Relaxed structures: P63/mmc MoS2(0001) on P-31m SrSb2O6(11-20)

6 cells of MoS2(0001) on 1 of SrSb2O6(11-20), with [1-100] along [0001]; the film is strained by −2.8% and −3.9% in the plane and +2.1% along its normal. The learned potential PET-MAD placed the film on the substrate, for up to three pairs of terminations. DFT then relaxed up to 6 Å on each side of the interface, with the rest of the substrate held and the rest of the film rigid, and the same atoms of each slab alone.

The strained slab of P63/mmc MoS2(0001) alone (24 Mo and 48 S atoms), relaxed in r2SCAN+rVV10:
72
Lattice="5.3474 0 0 0 9.1558 0 0 0 35.84" pbc="T T F"
S 2.866 0.013 6.951
S 0.192 1.539 6.951
S 2.866 3.065 6.95
S 0.192 4.591 6.951
S 2.865 6.117 6.951
S 0.192 7.643 6.951
Mo 4.644 0.012 8.54
Mo 1.971 1.538 8.54
Mo 4.644 3.064 8.54
Mo 1.971 4.59 8.54
Mo 4.644 6.116 8.541
Mo 1.97 7.641 8.54
S 2.865 0.014 10.128
S 0.191 1.541 10.128
S 2.865 3.067 10.128
S 0.191 4.592 10.128
S 2.865 6.118 10.129
S 0.191 7.644 10.128
S 4.631 0.004 13.164
S 1.957 1.53 13.164
S 4.631 3.056 13.164
S 1.957 4.582 13.164
S 4.631 6.108 13.164
S 1.957 7.634 13.164
Mo 2.851 0.004 14.753
Mo 0.177 1.53 14.753
Mo 2.851 3.056 14.753
Mo 0.177 4.582 14.753
Mo 2.851 6.107 14.753
Mo 0.177 7.633 14.753
S 4.63 0.005 16.342
S 1.957 1.531 16.342
S 4.63 3.057 16.342
S 1.957 4.583 16.342
S 4.63 6.109 16.342
S 1.957 7.635 16.342
S 2.847 0.005 19.496
S 0.173 1.531 19.496
S 2.847 3.057 19.496
S 0.173 4.583 19.496
S 2.847 6.109 19.496
S 0.173 7.635 19.496
Mo 4.627 0.004 21.084
Mo 1.953 1.53 21.084
Mo 4.627 3.056 21.084
Mo 1.953 4.582 21.084
Mo 4.627 6.108 21.084
Mo 1.953 7.634 21.084
S 2.848 0.004 22.673
S 0.174 1.53 22.673
S 2.848 3.056 22.673
S 0.174 4.582 22.673
S 2.848 6.108 22.673
S 0.174 7.634 22.673
S 4.615 0 25.711
S 1.941 1.526 25.711
S 4.615 3.052 25.711
S 1.941 4.578 25.711
S 4.615 6.104 25.711
S 1.941 7.63 25.711
Mo 0.161 1.524 27.3
Mo 2.835 3.05 27.3
Mo 0.161 4.576 27.3
Mo 2.835 6.102 27.3
Mo 0.161 7.628 27.3
Mo 2.835 9.154 27.3
S 4.616 0 28.89
S 1.942 1.526 28.89
S 4.616 3.052 28.89
S 1.942 4.578 28.89
S 4.616 6.104 28.89
S 1.942 7.63 28.89
